Relaxed structures: R-3m NaHoS2(10-14) on Fd-3m ZnAl2O4(110)

3 cells of NaHoS2(10-14) on 2 of ZnAl2O4(110), with [20-2-1] along [001]; the film is strained by +1.1% and −3.4% in the plane and +0.6% along its normal. The learned potential PET-MAD placed the film on the substrate, for up to three pairs of terminations. DFT then relaxed up to 6 Å on each side of the interface, with the rest of the substrate held and the rest of the film rigid, and the same atoms of each slab alone.

The interface (56 Al, 21 Ho, 21 Na, 112 O, 42 S and 28 Zn atoms), relaxed in r2SCAN+rVV10:
280
Lattice="0 8.0611 0 -11.4001 0 0 0 0 53.76" pbc="T T F"
O -8.534 4.608 7.142
O -2.834 4.608 7.142
O -8.549 1.198 7.626
O -2.849 1.198 7.626
Al -8.547 3.015 7.674
Al -2.847 3.015 7.674
Zn -8.548 5.989 8.451
Zn -2.848 5.989 8.451
O -9.874 2.832 8.9
O -7.227 2.827 8.907
O -4.174 2.832 8.9
O -1.527 2.827 8.907
O -10.03 7.19 8.897
O -7.068 7.191 8.9
O -4.33 7.19 8.897
O -1.368 7.191 8.9
Al -9.834 0.882 8.968
Al -7.265 0.881 8.972
Al -4.134 0.882 8.968
Al -1.565 0.881 8.972
Zn -5.703 3.913 9.032
Zn -0.003 3.913 9.032
O -11.398 0.923 9.958
O -5.698 0.923 9.958
Al -11.399 7.003 10.1
Al -5.699 7.003 10.1
O -8.552 1.16 10.248
O -2.852 1.16 10.248
Al -8.552 3.041 10.367
Al -2.852 3.041 10.367
O -8.55 4.896 10.405
O -2.85 4.896 10.405
O -5.7 5.151 10.406
O 0 5.151 10.406
Zn -5.7 1.968 11.671
Zn 0 1.968 11.671
O -9.841 3.135 11.712
O -7.261 3.135 11.713
O -4.141 3.135 11.712
O -1.56 3.135 11.713
Al -9.962 5.068 11.679
Al -7.139 5.068 11.679
Al -4.261 5.068 11.679
Al -1.439 5.068 11.679
O -10.157 6.94 11.684
O -6.944 6.94 11.685
O -4.457 6.94 11.684
O -1.244 6.94 11.685
Zn -8.55 7.971 11.75
Zn -2.85 7.971 11.75
O -8.55 4.924 12.949
O -2.85 4.924 12.949
O -5.7 5.153 12.949
O 0 5.153 12.949
Al -8.55 3.023 13.111
Al -2.85 3.023 13.111
Al -5.7 7.053 13.111
Al 0 7.053 13.111
O -5.7 0.893 13.273
O 0 0.893 13.273
O -8.55 1.122 13.273
O -2.85 1.122 13.273
Al -9.975 1.008 14.536
Al -7.125 1.008 14.536
Al -4.275 1.008 14.536
Al -1.425 1.008 14.536
O -9.813 2.908 14.536
O -7.287 2.908 14.536
O -4.113 2.908 14.536
O -1.587 2.908 14.536
Zn -5.7 4.03 14.536
Zn 0 4.03 14.536
Zn -8.55 6.046 14.536
Zn -2.85 6.046 14.536
O -10.137 7.168 14.536
O -6.963 7.168 14.536
O -4.437 7.168 14.536
O -1.263 7.168 14.536
O -5.7 0.893 15.799
O 0 0.893 15.799
O -8.55 1.122 15.799
O -2.85 1.122 15.799
Al -8.55 3.023 15.961
Al -2.85 3.023 15.961
Al -5.7 7.053 15.961
Al 0 7.053 15.961
O -8.55 4.924 16.123
O -2.85 4.924 16.123
O -5.7 5.153 16.123
O 0 5.153 16.123
Zn -8.55 0 17.386
Zn -2.85 0 17.386
Zn -5.7 2.015 17.386
Zn 0 2.015 17.386
O -9.813 3.137 17.386
O -7.287 3.137 17.386
O -4.113 3.137 17.386
O -1.587 3.137 17.386
Al -9.975 5.038 17.386
Al -7.125 5.038 17.386
Al -4.275 5.038 17.386
Al -1.425 5.038 17.386
O -10.137 6.939 17.386
O -6.963 6.939 17.386
O -4.437 6.939 17.386
O -1.263 6.939 17.386
O -8.55 4.924 18.649
O -2.85 4.924 18.649
O -5.7 5.153 18.649
O 0 5.153 18.649
Al -8.55 3.023 18.811
Al -2.85 3.023 18.811
Al -5.7 7.053 18.811
Al 0 7.053 18.811
O -5.7 0.893 18.973
O 0 0.893 18.973
O -8.55 1.122 18.973
O -2.85 1.122 18.973
Al -9.975 1.008 20.236
Al -7.125 1.008 20.236
Al -4.275 1.008 20.236
Al -1.425 1.008 20.236
O -9.813 2.908 20.236
O -7.287 2.908 20.236
O -4.113 2.908 20.236
O -1.587 2.908 20.236
Zn -5.7 4.03 20.236
Zn 0 4.03 20.236
Zn -8.55 6.046 20.236
Zn -2.85 6.046 20.236
O -10.137 7.168 20.236
O -6.963 7.168 20.236
O -4.437 7.168 20.236
O -1.263 7.168 20.236
O -5.7 0.893 21.499
O 0 0.893 21.499
O -8.55 1.122 21.499
O -2.85 1.122 21.499
Al -8.55 3.023 21.661
Al -2.85 3.023 21.661
Al -5.7 7.053 21.661
Al 0 7.053 21.661
O -8.55 4.924 21.823
O -2.85 4.924 21.823
O -5.7 5.153 21.823
O 0 5.153 21.823
Zn -8.56 7.973 23.012
Zn -2.84 7.973 23.012
Zn -5.7 1.973 23.098
Zn 0 2.011 23.088
O -9.825 3.143 23.052
O -7.262 3.144 23.086
O -4.139 3.144 23.086
O -1.575 3.143 23.052
Al -9.984 5.046 23.108
Al -1.416 5.046 23.108
Al -7.138 5.064 23.076
Al -4.262 5.065 23.076
O -10.157 6.92 23.088
O -6.942 6.944 23.092
O -4.458 6.944 23.092
O -1.244 6.92 23.088
Al -8.578 3.048 24.446
Al -2.823 3.049 24.446
O -8.539 4.916 24.356
O -2.861 4.916 24.356
O -5.7 5.149 24.36
O 0 5.102 24.435
O -8.527 1.16 24.508
O -2.873 1.16 24.508
Al -5.701 7.015 24.649
Al -0.001 6.988 24.64
O 0 0.935 24.734
O -5.701 0.969 24.843
Zn -5.7 3.791 25.614
Al -9.867 0.927 25.747
Al -1.534 0.927 25.747
Al -7.289 0.888 25.814
Al -4.112 0.889 25.814
O -9.847 2.827 25.83
O -1.555 2.827 25.83
O -10.063 7.236 25.835
O -1.339 7.236 25.835
O -7.272 2.851 25.943
O -4.13 2.85 25.941
O -7.043 7.2 25.869
O -4.359 7.201 25.869
Zn -8.572 6.055 26.049
Zn -2.829 6.056 26.049
Zn -0.001 3.964 26.092
O -8.619 1.124 27.119
O -2.783 1.125 27.119
Al -8.582 2.983 27.222
Al -2.82 2.983 27.222
O -8.906 4.727 27.39
O -2.501 4.728 27.39
S -0.006 3.122 28.715
Na -9.428 0.776 29.315
Na -1.984 0.776 29.316
S -7.594 2.969 29.404
S -3.819 2.969 29.401
Ho -9.509 5.016 29.401
Ho -1.904 5.016 29.402
Na -5.707 0.861 29.626
S -7.527 6.81 29.65
S -3.886 6.81 29.65
S -0.006 6.89 29.577
Ho -5.707 4.894 29.715
S -9.515 4.927 32.208
S -1.899 4.927 32.209
Na -7.651 2.805 32.329
Na -3.764 2.805 32.328
Na -0.007 2.828 32.307
S -5.707 4.906 32.301
Ho -0.007 6.844 32.307
Ho -7.635 6.862 32.341
Ho -3.779 6.863 32.341
S -9.517 0.712 32.4
S -5.707 0.706 32.441
S -1.897 0.712 32.4
Ho -9.507 0.746 35.146
Ho -5.707 0.746 35.146
Ho -1.907 0.746 35.146
Na -9.507 4.777 35.145
Na -5.707 4.777 35.145
Na -1.907 4.777 35.145
S -7.607 6.889 35.063
S -3.807 6.889 35.063
S -0.007 6.889 35.063
S -7.607 2.664 35.228
S -3.807 2.664 35.228
S -0.007 2.664 35.228
S -9.507 0.79 37.878
S -5.707 0.79 37.878
S -1.907 0.79 37.878
Ho -7.607 2.708 37.96
Ho -3.807 2.708 37.96
Ho -0.007 2.708 37.96
S -9.507 4.627 38.042
S -5.707 4.627 38.042
S -1.907 4.627 38.042
Na -7.607 6.739 37.96
Na -3.807 6.739 37.96
Na -0.007 6.739 37.96
S -7.607 2.752 40.693
S -3.807 2.752 40.693
S -0.007 2.752 40.693
Na -9.507 0.64 40.775
Na -5.707 0.64 40.775
Na -1.907 0.64 40.775
Ho -9.507 4.671 40.775
Ho -5.707 4.671 40.775
Ho -1.907 4.671 40.775
S -7.607 6.589 40.857
S -3.807 6.589 40.857
S -0.007 6.589 40.857
S -9.508 4.711 43.53
S -5.708 4.711 43.53
S -1.908 4.711 43.53
S -9.507 0.516 43.626
S -5.707 0.516 43.626
S -1.907 0.516 43.626
Na -7.608 2.629 43.634
Na -3.808 2.629 43.634
Na -0.008 2.629 43.634
Ho -7.607 6.622 43.626
Ho -3.808 6.622 43.626
Ho -0.007 6.622 43.626
Ho -9.506 0.662 46.279
Ho -5.706 0.662 46.279
Ho -1.906 0.662 46.279
Na -9.504 4.568 46.445
Na -5.704 4.568 46.445
Na -1.904 4.568 46.445
S -7.606 6.762 46.365
S -3.806 6.762 46.365
S -0.006 6.762 46.365
S -7.604 2.475 46.58
S -3.804 2.475 46.58
S -0.004 2.475 46.58

The strained slab of R-3m NaHoS2(10-14) alone (21 Ho, 21 Na and 42 S atoms), relaxed in r2SCAN+rVV10:
84
Lattice="0 8.0611 0 -11.4001 0 0 0 0 30.24" pbc="T T F"
S -7.609 3.012 6.53
S -3.809 3.012 6.53
S -0.009 3.012 6.53
Na -9.511 0.901 6.639
Na -5.708 0.901 6.639
Na -1.909 0.902 6.641
S -7.609 6.749 6.74
S -3.809 6.749 6.74
S -0.009 6.749 6.74
Ho -9.509 4.806 6.842
Ho -5.71 4.806 6.842
Ho -1.909 4.806 6.841
Na -7.609 2.819 9.453
Na -3.809 2.819 9.452
Na -0.009 2.819 9.452
S -9.509 4.95 9.463
S -1.909 4.95 9.463
S -5.709 4.95 9.463
Ho -7.61 6.894 9.47
Ho -3.81 6.894 9.47
Ho -0.01 6.894 9.47
S -9.51 0.727 9.565
S -5.709 0.727 9.565
S -1.909 0.727 9.565
S -7.609 6.92 12.222
S -3.809 6.92 12.222
S -0.009 6.92 12.222
Ho -9.51 0.777 12.304
Ho -5.71 0.777 12.304
Ho -1.909 0.777 12.304
Na -9.509 4.807 12.304
Na -5.71 4.807 12.304
Na -1.909 4.807 12.304
S -7.609 2.695 12.386
S -3.809 2.695 12.386
S -0.009 2.695 12.386
S -9.509 0.821 15.037
S -5.709 0.821 15.037
S -1.909 0.821 15.037
Ho -7.609 2.739 15.119
Ho -3.809 2.739 15.119
Ho -0.009 2.739 15.119
Na -7.609 6.77 15.119
Na -3.809 6.77 15.119
Na -0.009 6.77 15.119
S -9.509 4.657 15.201
S -5.709 4.657 15.201
S -1.909 4.657 15.201
Na -9.509 0.671 17.933
Na -5.71 0.671 17.933
Na -1.909 0.671 17.933
S -7.609 2.783 17.851
S -3.809 2.783 17.851
S -0.009 2.783 17.851
Ho -9.51 4.701 17.934
Ho -5.71 4.701 17.934
Ho -1.909 4.701 17.934
S -7.609 6.62 18.016
S -3.809 6.62 18.016
S -0.009 6.62 18.016
S -9.51 4.742 20.689
S -5.71 4.742 20.689
S -1.91 4.742 20.689
S -9.509 0.547 20.785
S -5.709 0.547 20.785
S -1.909 0.547 20.785
Na -7.611 2.66 20.793
Na -3.811 2.66 20.793
Na -0.01 2.66 20.793
Ho -7.61 6.653 20.784
Ho -3.81 6.653 20.784
Ho -0.01 6.653 20.784
Ho -9.508 0.693 23.437
Ho -5.708 0.693 23.437
Ho -1.908 0.693 23.437
S -7.608 6.793 23.523
S -3.808 6.793 23.523
S -0.008 6.793 23.523
Na -9.507 4.598 23.604
Na -5.707 4.598 23.604
Na -1.907 4.598 23.604
S -7.607 2.506 23.739
S -3.807 2.506 23.739
S -0.007 2.506 23.739
